Relaxed structures from a DFT study of WCl4 adsorbed on W(110)

They can include metastable forms and reference structures, such as a clean host or a free molecule. Learned potentials proposed many of the starting structures, and made any amorphous part.

A slab (Cl4W65), relaxed in rev-vdW-DF2 with the first 32 atoms held:
69
Lattice="10.9878 0 0 -3.6626 10.3594 0 0 0 22.5" pbc="T T F"
W 0 0 6
W 2.747 0 6
W 5.494 0 6
W 8.241 0 6
W -0.916 2.59 6
W 1.831 2.59 6
W 4.578 2.59 6
W 7.325 2.59 6
W -1.831 5.18 6
W 0.916 5.18 6
W 3.663 5.18 6
W 6.41 5.18 6
W -2.747 7.769 6
W 0 7.769 6
W 2.747 7.769 6
W 5.494 7.769 6
W 0.916 1.295 8.243
W 3.663 1.295 8.243
W 6.41 1.295 8.243
W 9.156 1.295 8.243
W 0 3.885 8.243
W 2.747 3.885 8.243
W 5.494 3.885 8.243
W 8.241 3.885 8.243
W -0.916 6.475 8.243
W 1.831 6.475 8.243
W 4.578 6.475 8.243
W 7.325 6.475 8.243
W -1.831 9.064 8.243
W 0.916 9.064 8.243
W 3.663 9.064 8.243
W 6.41 9.064 8.243
W 0.026 0.025 10.453
W 1.832 2.594 10.501
W 4.586 2.58 10.486
W 7.323 2.59 10.484
W 10.062 2.6 10.482
W 0.904 5.187 10.488
W 3.646 5.164 10.467
W 6.388 5.187 10.496
W 9.144 5.189 10.486
W -2.75 7.78 10.504
W -0.004 7.775 10.504
W 2.762 7.757 10.51
W 5.49 7.765 10.482
W 1.846 10.345 10.493
W 4.59 10.348 10.492
W -0.903 10.354 10.492
W 0.921 1.333 12.616
W 6.422 1.293 12.647
W 9.156 1.341 12.629
W 5.481 3.841 12.634
W 2.731 3.866 12.619
W 8.231 3.875 12.646
W 3.678 1.283 12.656
W -0.024 3.897 12.659
W 4.549 6.43 12.744
W 7.313 6.436 12.725
W -0.934 6.474 12.653
W 1.794 6.469 12.657
W -1.8 9.053 12.712
W 0.925 9.068 12.657
W 6.437 9.121 12.65
W 3.689 9.082 12.767
W 5.662 7.817 14.751
Cl -3.299 9.417 14.892
Cl 3.997 6.103 15.208
Cl 7.406 6.263 15.268
Cl 3.861 9.316 15.3

A slab (Cl4W65), relaxed in rev-vdW-DF2 with the first 32 atoms held:
69
Lattice="10.9878 0 0 -3.6626 10.3594 0 0 0 22.5" pbc="T T F"
W 0 0 6
W 2.747 0 6
W 5.494 0 6
W 8.241 0 6
W -0.916 2.59 6
W 1.831 2.59 6
W 4.578 2.59 6
W 7.325 2.59 6
W -1.831 5.18 6
W 0.916 5.18 6
W 3.663 5.18 6
W 6.41 5.18 6
W -2.747 7.769 6
W 0 7.769 6
W 2.747 7.769 6
W 5.494 7.769 6
W 0.916 1.295 8.243
W 3.663 1.295 8.243
W 6.41 1.295 8.243
W 9.156 1.295 8.243
W 0 3.885 8.243
W 2.747 3.885 8.243
W 5.494 3.885 8.243
W 8.241 3.885 8.243
W -0.916 6.475 8.243
W 1.831 6.475 8.243
W 4.578 6.475 8.243
W 7.325 6.475 8.243
W -1.831 9.064 8.243
W 0.916 9.064 8.243
W 3.663 9.064 8.243
W 6.41 9.064 8.243
W 2.731 0.01 10.501
W 5.476 0.013 10.49
W 8.226 0.006 10.485
W -0.901 2.578 10.501
W 1.831 2.59 10.486
W 4.564 2.602 10.501
W 7.325 2.59 10.491
W -1.813 5.167 10.49
W 0.932 5.17 10.501
W 3.679 5.202 10.459
W 6.424 5.173 10.485
W -2.736 7.758 10.485
W 0 7.769 10.491
W 2.736 7.781 10.485
W 5.494 7.769 10.5
W 7.309 10.337 10.459
W 6.397 1.303 12.65
W 9.11 1.279 12.639
W 5.54 3.9 12.639
W 8.254 3.877 12.65
W -0.903 6.466 12.65
W 1.831 6.523 12.638
W 4.596 6.5 12.611
W -1.831 9.015 12.638
W 6.392 9.039 12.611
W 0.904 9.073 12.65
W 0.876 1.239 12.713
W 2.786 3.94 12.713
W 7.345 6.46 12.656
W 3.643 9.078 12.656
W 3.65 1.303 12.763
W 0.013 3.876 12.763
W 1.832 2.59 14.785
Cl 0.444 0.645 15.183
Cl 3.22 4.535 15.184
Cl 3.745 1.231 15.291
Cl -0.081 3.948 15.291

A slab (Cl4W65), relaxed in rev-vdW-DF2 with the first 32 atoms held:
69
Lattice="10.9878 0 0 -3.6626 10.3594 0 0 0 22.5" pbc="T T F"
W 0 0 6
W 2.747 0 6
W 5.494 0 6
W 8.241 0 6
W -0.916 2.59 6
W 1.831 2.59 6
W 4.578 2.59 6
W 7.325 2.59 6
W -1.831 5.18 6
W 0.916 5.18 6
W 3.663 5.18 6
W 6.41 5.18 6
W -2.747 7.769 6
W 0 7.769 6
W 2.747 7.769 6
W 5.494 7.769 6
W 0.916 1.295 8.243
W 3.663 1.295 8.243
W 6.41 1.295 8.243
W 9.156 1.295 8.243
W 0 3.885 8.243
W 2.747 3.885 8.243
W 5.494 3.885 8.243
W 8.241 3.885 8.243
W -0.916 6.475 8.243
W 1.831 6.475 8.243
W 4.578 6.475 8.243
W 7.325 6.475 8.243
W -1.831 9.064 8.243
W 0.916 9.064 8.243
W 3.663 9.064 8.243
W 6.41 9.064 8.243
W 5.482 0.002 10.509
W 8.228 0.006 10.487
W 10.977 0.005 10.483
W -0.916 2.59 10.482
W 1.844 2.578 10.49
W 4.578 2.59 10.477
W 7.312 2.602 10.49
W -1.821 5.175 10.483
W 0.929 5.174 10.487
W 3.675 5.178 10.509
W 6.419 5.208 10.459
W -2.747 7.77 10.501
W 0.01 7.762 10.493
W 2.747 7.769 10.512
W 5.483 7.777 10.493
W -0.925 10.331 10.459
W 0.878 1.271 12.63
W 9.163 1.305 12.644
W -0.006 3.875 12.644
W 8.279 3.909 12.63
W 7.35 6.492 12.616
W -1.856 9.048 12.616
W 3.623 1.261 12.68
W 6.453 1.325 12.728
W 2.704 3.855 12.729
W 5.533 3.919 12.68
W -0.896 6.463 12.659
W 1.826 6.465 12.658
W 4.557 6.484 12.719
W 0.937 9.055 12.719
W 3.668 9.075 12.657
W 6.39 9.077 12.659
W 4.579 2.59 14.713
Cl 3.829 0.123 14.955
Cl 5.329 5.059 14.954
Cl 6.651 1.532 15.281
Cl 2.508 3.648 15.282

A slab (Cl4W65), relaxed in rev-vdW-DF2 with the first 32 atoms held:
69
Lattice="10.9878 0 0 -3.6626 10.3594 0 0 0 22.5" pbc="T T F"
W 0 0 6
W 2.747 0 6
W 5.494 0 6
W 8.241 0 6
W -0.916 2.59 6
W 1.831 2.59 6
W 4.578 2.59 6
W 7.325 2.59 6
W -1.831 5.18 6
W 0.916 5.18 6
W 3.663 5.18 6
W 6.41 5.18 6
W -2.747 7.769 6
W 0 7.769 6
W 2.747 7.769 6
W 5.494 7.769 6
W 0.916 1.295 8.243
W 3.663 1.295 8.243
W 6.41 1.295 8.243
W 9.156 1.295 8.243
W 0 3.885 8.243
W 2.747 3.885 8.243
W 5.494 3.885 8.243
W 8.241 3.885 8.243
W -0.916 6.475 8.243
W 1.831 6.475 8.243
W 4.578 6.475 8.243
W 7.325 6.475 8.243
W -1.831 9.064 8.243
W 0.916 9.064 8.243
W 3.663 9.064 8.243
W 6.41 9.064 8.243
W 2.737 0.028 10.491
W 5.482 0.007 10.498
W -0.913 2.592 10.486
W 1.842 2.603 10.474
W 4.585 2.587 10.489
W 7.324 2.587 10.481
W -1.819 5.172 10.492
W 0.903 5.187 10.492
W 3.666 5.184 10.495
W 6.406 5.175 10.495
W -0.003 7.767 10.486
W 2.748 7.772 10.481
W 5.487 7.772 10.489
W 8.23 7.757 10.474
W -3.653 10.331 10.491
W 4.59 10.352 10.498
W 9.102 1.315 12.618
W 2.766 3.905 12.617
W 7.306 6.454 12.617
W 0.97 9.044 12.618
W 0.91 1.331 12.666
W 6.401 1.3 12.653
W -0.024 3.899 12.702
W 5.497 3.876 12.653
W 8.232 3.877 12.652
W -0.892 6.46 12.702
W 1.84 6.482 12.652
W 4.575 6.482 12.653
W -1.826 9.028 12.667
W 3.671 9.059 12.653
W 3.673 1.288 12.777
W 6.399 9.071 12.777
W 1.374 0 14.76
Cl 0.405 2.339 15.001
Cl -1.322 8.021 15.003
Cl 3.492 1.02 15.315
Cl 6.579 9.345 15.315

A slab (Cl4W65), relaxed in rev-vdW-DF2 with the first 32 atoms held:
69
Lattice="10.9878 0 0 -3.6626 10.3594 0 0 0 22.5" pbc="T T F"
W 0 0 6
W 2.747 0 6
W 5.494 0 6
W 8.241 0 6
W -0.916 2.59 6
W 1.831 2.59 6
W 4.578 2.59 6
W 7.325 2.59 6
W -1.831 5.18 6
W 0.916 5.18 6
W 3.663 5.18 6
W 6.41 5.18 6
W -2.747 7.769 6
W 0 7.769 6
W 2.747 7.769 6
W 5.494 7.769 6
W 0.916 1.295 8.243
W 3.663 1.295 8.243
W 6.41 1.295 8.243
W 9.156 1.295 8.243
W 0 3.885 8.243
W 2.747 3.885 8.243
W 5.494 3.885 8.243
W 8.241 3.885 8.243
W -0.916 6.475 8.243
W 1.831 6.475 8.243
W 4.578 6.475 8.243
W 7.325 6.475 8.243
W -1.831 9.064 8.243
W 0.916 9.064 8.243
W 3.663 9.064 8.243
W 6.41 9.064 8.243
W 2.763 0.022 10.46
W -0.916 2.59 10.491
W 1.821 2.601 10.485
W 4.578 2.59 10.499
W 7.336 2.578 10.485
W 0.897 5.192 10.49
W 3.648 5.186 10.485
W 6.394 5.157 10.46
W 9.14 5.19 10.501
W -2.747 7.769 10.486
W -0.015 7.781 10.501
W 2.747 7.769 10.491
W 5.509 7.758 10.501
W -3.646 10.349 10.501
W 4.596 10.346 10.49
W 1.846 10.353 10.485
W 0.915 1.344 12.638
W 3.68 1.32 12.611
W 9.169 1.286 12.649
W 8.242 3.835 12.638
W -0.012 3.893 12.65
W 5.476 3.859 12.611
W 1.819 6.483 12.65
W 4.532 6.459 12.639
W 0.963 9.08 12.639
W 3.676 9.056 12.65
W 6.43 1.281 12.656
W 2.727 3.899 12.656
W 7.286 6.419 12.714
W -1.792 9.12 12.713
W -0.93 6.484 12.764
W 6.424 9.055 12.763
W -2.747 7.77 14.786
Cl 6.848 5.828 15.183
Cl -1.359 9.714 15.183
Cl -0.834 6.41 15.29
Cl 6.328 9.13 15.29
